Relaxed structures from a DFT study of F on O's site in amorphous In-Ga-Zn oxide (In:Ga:Zn = 5:1:3)

They can include metastable forms and reference structures, such as a clean host or a free molecule. Learned potentials proposed many of the starting structures, and made any amorphous part.

A periodic cell (FGa8In40O95Zn24, charge +1), relaxed in r2SCAN:
168
Lattice="12.9703 0 0 0 12.9703 0 0 0 12.9703" pbc="T T T"
In 3.705 5.007 0.114
Ga 4.847 8.282 0.098
O 11.698 9.642 0.06
O 7.698 1.032 0.222
O 3.4 2.859 0.289
O 10.943 3.451 0.263
O 3.519 9.495 0.36
O 12.797 12.146 0.592
O 5.814 4.856 0.726
O 5.456 12.114 0.694
In 9.255 2.263 0.845
In 6.251 2.745 0.768
Zn 0.866 0.725 0.906
O 9.19 11.32 0.907
O 0.962 7.815 1.003
O 9.649 8.044 1.205
In 7.403 12.28 1.411
O 0.808 2.61 1.54
In 7.205 6.144 1.64
O 5.809 7.76 1.627
In 11.045 12.228 1.628
O 12.215 5.711 1.719
Zn 12.2 3.716 1.839
O 9.19 5.492 1.819
In 12.75 9.425 1.855
O 10.489 1.145 2.02
O 2.536 0.433 2.165
O 3.218 4.97 2.217
Zn 3.049 9.391 2.231
O 5.125 1.882 2.343
In 2.925 2.698 2.346
O 7.824 2.995 2.309
In 9.197 9.73 2.324
In 4.437 12.536 2.413
O 1.442 10.387 2.463
In 1.164 6.444 2.651
In 10.584 6.878 2.807
O 7.315 10.5 2.842
O 11.098 10.541 2.892
O 2.895 7.606 3.147
O 7.914 0.231 3.228
Zn 5.871 9.209 3.21
In 4.622 6.108 3.327
O 4.347 10.511 3.273
O 12.397 7.916 3.379
In 1.379 12.141 3.427
O 11.152 3.433 3.525
O 12.449 12.892 3.539
In 9.085 4.223 3.586
O 6.753 5.688 3.642
Zn 11.262 1.532 3.804
In 6.742 1.861 3.828
O 9.126 8.25 3.782
O 0.858 4.863 3.98
O 5.273 12.929 4.293
O 2.793 2.7 4.427
O 5.269 7.863 4.537
O 10.191 5.763 4.615
Zn 12.023 4.767 4.697
In 7.744 11.773 4.675
O 8.29 3.001 5.004
Ga 2.227 4.346 5.104
In 11.548 11.71 5.072
O 2.613 12.344 5.07
O 3.696 5.504 5.171
Zn 6.902 6.948 5.217
In 3.119 7.871 5.213
Ga 12.708 8.502 5.151
O 0.181 10.294 5.155
Ga 9.444 8.965 5.42
O 9.615 10.834 5.436
In 4.608 11.145 5.392
In 3.863 1.203 5.475
O 10.846 0.798 5.579
O 1.07 7.365 5.619
O 6.575 10.37 5.625
O 5.745 2.277 5.661
O 11.058 8.308 6.046
O 3.129 9.809 6.094
O 8.149 0.091 6.338
Zn 9.348 1.928 6.32
Zn 6.962 3.794 6.274
O 8.09 8.092 6.407
O 12.131 5.325 6.535
In 1.569 11.277 6.574
O 6.512 5.61 6.688
In 10.424 6.442 6.823
O 1.674 4.369 6.891
O 12.698 12.147 6.973
O 5.053 12.522 6.999
O 2.873 1.155 7.238
O 3.301 7.231 7.204
Ga 7.064 9.53 7.222
In 6.54 1.002 7.278
In 4.469 5.581 7.332
Zn 11.84 1.014 7.359
Zn 9.268 11.923 7.401
O 7.839 2.612 7.583
In 1.244 6.451 7.611
O 10.647 2.71 7.76
Zn 2.506 2.881 7.921
In 12.442 3.817 7.928
O 4.38 3.656 7.961
O 9.227 5.4 8.117
In 3.317 9.118 8.138
O 5.51 9.425 8.107
O 8.522 10.318 8.099
O 0.437 2.024 8.173
O 1.149 8.548 8.223
O 2.683 11.274 8.403
O 10.602 12.718 8.525
In 3.912 0.079 8.716
In 7.331 6.115 8.653
Zn 12.239 11.55 8.744
O 11.008 7.571 8.852
In 9.024 3.38 9.131
O 12.774 5.479 9.145
O 5.348 6.695 9.118
O 5.831 1.099 9.266
In 9.662 9.085 9.308
O 2.446 5.679 9.387
O 7.857 7.918 9.561
In 5.144 3.117 9.785
O 7.119 4.291 9.804
Zn 5.502 8.605 9.845
O 11.542 10.09 9.804
O 3.101 1.794 9.889
Zn 10.959 5.988 9.905
In 12.907 8.481 9.85
O 0.581 12.179 10.133
Ga 10.342 0.481 10.22
In 0.842 1.372 10.156
O 8.833 1.512 10.235
O 3.57 9.121 10.198
Zn 3.952 6.292 10.395
In 2.412 10.908 10.508
O 11.767 1.487 10.634
O 10.234 4.375 10.62
Ga 1.121 5.299 10.607
O 0.535 3.49 10.875
O 4.006 12.197 10.986
In 7.106 0.756 11.07
O 4.706 4.62 11.186
O 0.611 7.069 11.198
Zn 11.62 3.196 11.386
Zn 7.639 8.3 11.441
O 0.989 9.749 11.4
O 7.188 11.696 11.356
O 9.306 9.24 11.468
O 10.472 12.167 11.518
Zn 6.641 4.705 11.68
In 12.368 11.213 11.707
O 5.591 2.032 11.782
O 5.956 9.089 11.796
In 3.65 1.186 11.896
Zn 8.929 11.144 11.9
O 10.919 6.677 11.989
Zn 5.41 11.089 11.957
O 1.598 1.099 12.131
O 3.78 6.993 12.273
F 7.757 6.52 12.376
Zn 2.068 8.316 12.356
O 8.099 3.736 12.612
O 1.604 5.125 12.552
Ga 10.492 8.369 12.597
Zn 1.381 3.163 12.675
In 9.701 5.091 12.659
Zn 12.916 6.41 12.948

A periodic cell (FGa8In40O95Zn24, charge +1), relaxed in HSE06:
168
Lattice="12.9703 0 0 0 12.9703 0 0 0 12.9703" pbc="T T T"
O 11.727 9.632 0.046
In 3.725 5.005 0.106
Ga 4.856 8.283 0.09
O 7.706 1.021 0.228
O 3.404 2.861 0.272
O 10.93 3.444 0.273
O 3.51 9.46 0.385
O 12.786 12.171 0.573
O 5.837 4.83 0.689
O 5.501 12.064 0.733
In 9.259 2.249 0.847
In 6.273 2.731 0.757
Zn 0.898 0.728 0.88
O 9.186 11.313 0.911
O 0.947 7.82 1.02
O 9.7 8.058 1.219
In 7.427 12.285 1.441
O 0.827 2.616 1.528
O 5.829 7.768 1.608
In 11.052 12.211 1.616
O 12.211 5.713 1.734
In 7.169 6.116 1.656
Zn 12.215 3.716 1.834
O 9.158 5.499 1.821
In 12.733 9.422 1.866
O 10.441 1.096 2.031
O 2.543 0.428 2.163
O 3.278 4.951 2.204
O 5.142 1.892 2.321
In 2.945 2.714 2.324
O 7.841 2.988 2.309
Zn 3.026 9.396 2.251
In 9.205 9.722 2.327
In 4.437 12.535 2.395
O 1.412 10.391 2.484
In 1.109 6.492 2.694
In 10.57 6.872 2.808
O 7.349 10.495 2.872
O 11.099 10.53 2.861
O 2.858 7.601 3.176
Zn 5.863 9.22 3.193
O 7.851 0.222 3.267
O 4.341 10.523 3.272
In 4.587 6.114 3.353
O 12.39 7.913 3.397
In 1.382 12.155 3.419
O 11.165 3.399 3.51
In 9.127 4.191 3.569
O 6.684 5.695 3.636
O 12.447 12.861 3.553
Zn 11.254 1.498 3.798
In 6.731 1.881 3.821
O 9.146 8.247 3.779
O 0.862 4.883 3.978
O 5.184 12.962 4.282
O 2.795 2.725 4.397
O 5.236 7.878 4.53
O 10.202 5.739 4.58
Zn 12.02 4.75 4.682
In 7.782 11.756 4.697
O 8.296 3.008 4.992
Ga 2.22 4.356 5.105
In 11.556 11.709 5.1
O 2.568 12.347 5.082
O 3.68 5.516 5.188
Zn 6.862 6.953 5.216
In 3.105 7.885 5.23
Ga 12.689 8.48 5.179
O 0.145 10.267 5.198
In 3.843 1.23 5.443
Ga 9.438 8.944 5.423
O 9.633 10.815 5.426
In 4.591 11.177 5.382
O 10.843 0.786 5.584
O 5.748 2.277 5.649
O 6.553 10.418 5.638
O 1.064 7.364 5.652
O 11.036 8.262 6.056
O 3.131 9.824 6.095
Zn 9.341 1.925 6.324
Zn 6.979 3.797 6.271
O 8.145 0.075 6.361
O 8.048 8.12 6.379
O 12.104 5.27 6.524
In 1.554 11.264 6.568
O 6.501 5.613 6.687
O 1.674 4.379 6.891
In 10.449 6.412 6.859
O 12.697 12.134 6.984
O 5.047 12.53 7
O 2.897 1.206 7.209
O 3.316 7.25 7.21
Ga 7.055 9.549 7.212
In 6.527 1.005 7.259
In 4.48 5.604 7.325
Zn 11.835 1.009 7.365
Zn 9.252 11.919 7.443
O 7.832 2.602 7.584
In 1.278 6.45 7.634
O 10.646 2.711 7.77
Zn 2.526 2.91 7.94
In 12.445 3.807 7.928
O 4.388 3.7 7.981
O 9.178 5.374 8.051
In 3.327 9.142 8.133
O 5.515 9.429 8.109
O 8.537 10.288 8.097
O 0.426 2.022 8.186
O 1.168 8.537 8.238
O 2.668 11.302 8.393
O 10.603 12.721 8.539
In 7.33 6.118 8.646
In 3.895 0.107 8.681
Zn 12.233 11.554 8.763
O 11 7.545 8.857
In 9.03 3.39 9.117
O 12.789 5.468 9.124
O 5.359 6.7 9.12
O 5.823 1.118 9.249
In 9.668 9.058 9.312
O 2.442 5.689 9.395
O 7.879 7.894 9.568
In 5.197 3.132 9.76
O 7.132 4.299 9.799
Zn 5.493 8.614 9.845
O 11.548 10.063 9.795
O 3.078 1.788 9.856
In 12.932 8.496 9.852
Zn 11.031 6.005 9.979
O 0.575 12.182 10.147
Ga 10.343 0.484 10.229
In 0.824 1.376 10.161
O 8.838 1.519 10.232
O 3.574 9.164 10.178
Zn 3.97 6.261 10.392
In 2.418 10.932 10.494
O 10.226 4.389 10.614
Ga 1.122 5.302 10.609
O 11.763 1.484 10.653
O 0.519 3.504 10.886
O 3.997 12.215 11
In 7.117 0.767 11.06
O 4.714 4.592 11.176
O 0.567 7.059 11.191
O 7.202 11.719 11.322
Zn 11.6 3.2 11.382
Zn 7.642 8.286 11.44
O 1.009 9.759 11.383
O 9.312 9.23 11.47
O 10.482 12.146 11.497
Zn 6.655 4.699 11.681
In 12.376 11.206 11.707
In 3.652 1.223 11.844
O 5.605 2.021 11.777
O 5.96 9.095 11.79
Zn 5.435 11.12 11.945
Zn 8.929 11.14 11.901
O 10.906 6.664 12.016
O 1.614 1.117 12.109
O 3.807 6.984 12.264
F 7.761 6.514 12.38
Zn 2.068 8.333 12.379
O 1.629 5.139 12.535
O 8.114 3.713 12.611
Ga 10.505 8.371 12.596
Zn 1.397 3.177 12.667
In 9.691 5.08 12.672
Zn 12.934 6.403 12.963

A periodic cell (FGa8In40O95Zn24, charge -1), relaxed in r2SCAN:
168
Lattice="12.9703 0 0 0 12.9703 0 0 0 12.9703" pbc="T T T"
Ga 4.851 8.337 0.081
O 7.697 1.156 0.239
In 3.749 5.038 0.175
O 11.396 9.379 0.188
O 3.413 2.863 0.316
O 10.868 3.437 0.306
O 3.484 9.527 0.323
O 12.736 12.056 0.57
O 5.432 12.169 0.69
In 6.213 2.946 0.83
O 8.554 8.224 0.761
Zn 0.839 0.647 0.877
In 9.224 2.364 0.925
O 9.174 11.411 0.881
O 1 7.777 0.994
O 5.643 5.017 1.295
In 7.392 12.362 1.377
O 0.763 2.566 1.494
In 7.358 6.465 1.545
O 5.689 7.837 1.68
In 11.027 12.243 1.675
Zn 12.146 3.675 1.847
O 12.319 5.659 1.841
In 12.725 9.366 1.805
O 9.328 5.654 1.855
O 10.427 1.139 2.062
In 9.16 9.697 2.132
O 2.486 0.408 2.176
O 3.036 4.967 2.239
Zn 3.031 9.372 2.202
O 5.107 1.909 2.35
In 2.851 2.692 2.347
O 7.783 3.045 2.354
O 1.407 10.361 2.413
In 4.417 12.572 2.413
In 1.268 6.357 2.666
O 7.345 10.506 2.847
O 11.057 10.508 2.85
In 10.801 6.739 2.961
O 2.946 7.601 3.116
O 7.856 0.245 3.236
In 4.736 6.061 3.154
Zn 5.854 9.242 3.188
O 4.315 10.533 3.257
O 12.5 7.92 3.399
In 1.364 12.075 3.447
O 11.088 3.445 3.539
O 12.44 12.876 3.532
In 8.873 4.422 3.626
O 7.042 5.809 3.61
O 9.374 8.232 3.592
Zn 11.206 1.548 3.811
In 6.707 1.874 3.846
O 0.866 4.829 4.069
O 5.208 12.95 4.306
O 2.796 2.678 4.429
O 5.318 7.824 4.49
In 7.797 11.734 4.642
Zn 12.025 4.64 4.75
O 10.199 5.745 4.727
O 8.254 3.033 5.003
Ga 2.301 4.351 5.102
O 3.789 5.492 5.087
O 0.213 10.297 5.134
In 11.544 11.689 5.061
O 2.574 12.331 5.101
Zn 6.917 6.928 5.228
In 3.226 7.809 5.18
Ga 12.793 8.49 5.166
Ga 9.54 8.915 5.289
O 9.638 10.785 5.401
In 4.59 11.152 5.382
In 3.838 1.198 5.5
O 10.825 0.765 5.566
O 1.152 7.354 5.619
O 6.557 10.388 5.595
O 5.732 2.255 5.698
O 11.121 8.282 6.03
O 3.154 9.778 6.09
O 8.147 0.03 6.336
Zn 9.341 1.925 6.257
Zn 6.949 3.78 6.332
O 8.141 8.132 6.283
O 12.194 5.297 6.551
In 1.56 11.23 6.601
O 6.483 5.608 6.689
O 1.791 4.366 6.904
In 10.481 6.417 6.857
O 12.673 12.113 6.968
O 5.041 12.485 7.032
O 3.345 7.217 7.193
Ga 7.098 9.532 7.153
In 6.536 0.953 7.29
Zn 11.829 1.001 7.344
O 2.882 1.155 7.278
In 4.464 5.547 7.391
O 7.865 2.532 7.545
Zn 9.269 11.921 7.454
In 1.306 6.438 7.601
O 10.682 2.718 7.678
In 12.497 3.788 7.937
O 9.13 5.358 7.944
Zn 2.556 2.883 7.987
O 4.449 3.609 7.972
In 3.36 9.11 8.138
O 5.564 9.364 8.075
O 8.542 10.282 8.086
O 0.437 1.973 8.177
O 1.169 8.559 8.19
O 2.663 11.271 8.421
O 10.607 12.755 8.552
In 7.339 6.133 8.653
In 3.914 0.071 8.754
Zn 12.221 11.558 8.763
O 10.998 7.473 8.903
In 9.032 3.366 9.04
O 12.903 5.478 9.094
O 5.352 6.678 9.135
O 5.84 1.08 9.291
In 9.634 9.006 9.319
O 2.575 5.587 9.378
O 7.086 4.236 9.678
O 7.807 7.9 9.67
In 5.123 3.109 9.841
In 12.933 8.455 9.833
Zn 5.594 8.596 9.847
O 11.551 10.04 9.756
O 3.14 1.819 9.92
Zn 11.131 5.897 9.994
In 0.801 1.363 10.193
O 8.819 1.517 10.208
O 3.584 9.169 10.188
O 0.52 12.179 10.168
Ga 10.37 0.558 10.251
O 10.072 4.357 10.519
Zn 4.009 6.271 10.458
In 2.356 10.91 10.529
Ga 1.194 5.298 10.602
O 11.736 1.633 10.682
O 0.667 3.454 10.818
O 3.97 12.206 10.985
In 7.118 0.812 11.108
O 0.902 7.15 11.098
O 4.843 4.63 11.31
Zn 11.675 3.419 11.395
O 9.345 9.305 11.386
O 7.179 11.764 11.432
Zn 6.808 4.735 11.515
O 0.915 9.775 11.462
O 10.471 12.175 11.478
Zn 7.658 8.384 11.661
In 12.236 11.075 11.724
O 5.598 2.073 11.829
O 11.846 5.528 11.809
O 5.922 9.188 11.779
In 3.672 1.187 11.934
Zn 5.383 11.121 11.95
Zn 8.925 11.148 11.881
O 1.621 1.057 12.144
F 6.995 6.591 12.278
O 3.824 7.007 12.289
Zn 2.102 8.305 12.316
O 1.72 5.105 12.513
Ga 10.166 8.073 12.616
Zn 1.399 3.159 12.66
In 9.885 5.26 12.659
O 8.031 4.043 12.797
Zn 0.12 6.36 12.954

A periodic cell (FGa8In40O95Zn24, charge -1), relaxed in HSE06:
168
Lattice="12.9703 0 0 0 12.9703 0 0 0 12.9703" pbc="T T T"
Ga 4.84 8.338 0.074
O 11.445 9.342 0.141
In 3.761 5.043 0.163
O 7.705 1.139 0.251
O 3.421 2.873 0.31
O 10.847 3.422 0.32
O 3.463 9.498 0.338
O 12.724 12.088 0.549
O 5.48 12.119 0.732
Zn 0.864 0.654 0.846
In 6.23 2.952 0.833
O 8.557 8.222 0.766
In 9.223 2.346 0.94
O 9.157 11.397 0.886
O 0.993 7.764 1.006
O 5.651 5.016 1.279
In 7.415 12.371 1.417
O 0.78 2.572 1.483
In 7.355 6.471 1.547
O 5.683 7.835 1.672
In 11.032 12.208 1.667
Zn 12.147 3.669 1.84
O 12.317 5.655 1.85
In 12.707 9.33 1.815
O 9.312 5.648 1.86
O 10.372 1.073 2.076
In 9.147 9.68 2.134
O 2.484 0.399 2.175
O 3.052 4.989 2.224
Zn 3 9.382 2.213
O 5.117 1.919 2.333
In 2.857 2.708 2.329
O 7.787 3.031 2.362
O 1.365 10.359 2.431
In 4.41 12.571 2.395
In 1.269 6.355 2.661
O 11.054 10.451 2.773
O 7.37 10.494 2.887
In 10.798 6.718 2.962
In 4.727 6.086 3.144
O 2.922 7.608 3.139
Zn 5.84 9.257 3.178
O 7.794 0.231 3.287
O 4.304 10.547 3.258
O 12.497 7.894 3.415
In 1.352 12.082 3.436
O 11.097 3.408 3.525
In 8.855 4.423 3.62
O 7.026 5.813 3.593
O 9.395 8.215 3.583
O 12.413 12.824 3.55
Zn 11.182 1.513 3.803
In 6.686 1.884 3.845
O 0.88 4.85 4.067
O 5.12 0.009 4.295
O 2.804 2.707 4.401
O 5.301 7.829 4.476
Zn 12.032 4.603 4.726
O 10.194 5.716 4.707
In 7.835 11.714 4.672
O 8.249 3.038 4.998
Ga 2.309 4.374 5.099
O 3.799 5.508 5.078
In 11.557 11.698 5.127
O 2.519 12.337 5.109
Zn 6.905 6.936 5.212
In 3.216 7.815 5.187
Ga 12.783 8.457 5.181
O 0.175 10.266 5.184
Ga 9.547 8.896 5.276
O 9.667 10.764 5.356
In 4.575 11.182 5.375
In 3.808 1.22 5.478
O 10.824 0.766 5.584
O 6.537 10.435 5.614
O 5.728 2.251 5.69
O 1.155 7.354 5.668
O 11.104 8.231 6.03
O 3.16 9.791 6.087
O 8.116 8.161 6.245
Zn 9.338 1.937 6.268
Zn 6.95 3.775 6.334
O 8.143 0.012 6.371
O 12.163 5.226 6.533
In 1.548 11.212 6.596
O 6.506 5.616 6.685
In 10.494 6.372 6.846
O 1.81 4.391 6.899
O 12.678 12.107 6.99
O 5.027 12.503 7.029
Ga 7.1 9.544 7.142
O 3.373 7.236 7.194
In 6.524 0.958 7.275
O 2.907 1.218 7.266
Zn 11.818 1.005 7.364
In 4.503 5.582 7.361
Zn 9.235 11.944 7.541
O 7.858 2.528 7.552
In 1.353 6.442 7.64
O 10.673 2.722 7.704
In 12.493 3.781 7.947
O 9.13 5.367 7.942
Zn 2.592 2.936 8
O 4.476 3.669 7.984
In 3.377 9.134 8.127
O 5.576 9.366 8.069
O 8.565 10.256 8.076
O 0.422 1.975 8.19
O 1.201 8.552 8.219
O 2.655 11.304 8.406
O 10.611 12.764 8.582
In 3.903 0.104 8.73
In 7.348 6.134 8.656
Zn 12.224 11.57 8.792
O 11.006 7.475 8.918
In 9.031 3.364 9.044
O 12.898 5.474 9.075
O 5.366 6.678 9.131
O 5.841 1.098 9.277
In 9.643 8.991 9.327
O 2.549 5.6 9.39
O 7.101 4.245 9.679
O 7.821 7.89 9.664
In 5.16 3.116 9.822
In 12.94 8.465 9.831
Zn 5.591 8.604 9.841
O 11.559 10.033 9.758
O 3.159 1.844 9.896
Zn 11.135 5.898 10.007
In 0.784 1.373 10.196
O 8.822 1.515 10.218
O 3.604 9.216 10.162
O 0.528 12.194 10.181
Ga 10.373 0.559 10.283
Zn 4.019 6.24 10.442
O 10.059 4.361 10.518
In 2.368 10.932 10.509
Ga 1.169 5.305 10.609
O 11.736 1.63 10.71
O 0.665 3.457 10.814
O 3.965 12.232 10.988
In 7.125 0.821 11.113
O 0.867 7.156 11.104
O 4.851 4.61 11.301
Zn 11.662 3.42 11.4
O 9.337 9.3 11.385
O 0.94 9.793 11.434
O 7.188 11.779 11.374
Zn 6.816 4.729 11.522
O 10.484 12.153 11.476
Zn 7.652 8.377 11.651
In 12.25 11.06 11.73
O 5.613 2.07 11.832
O 11.854 5.489 11.812
O 5.92 9.192 11.783
In 3.678 1.229 11.89
Zn 5.409 11.148 11.937
Zn 8.92 11.15 11.885
O 1.643 1.081 12.12
F 7.023 6.579 12.278
O 3.839 7.001 12.27
Zn 2.085 8.304 12.322
O 1.736 5.113 12.501
Zn 1.416 3.172 12.649
Ga 10.163 8.07 12.614
In 9.883 5.248 12.662
O 8.031 4.011 12.798
Zn 0.114 6.346 12.958
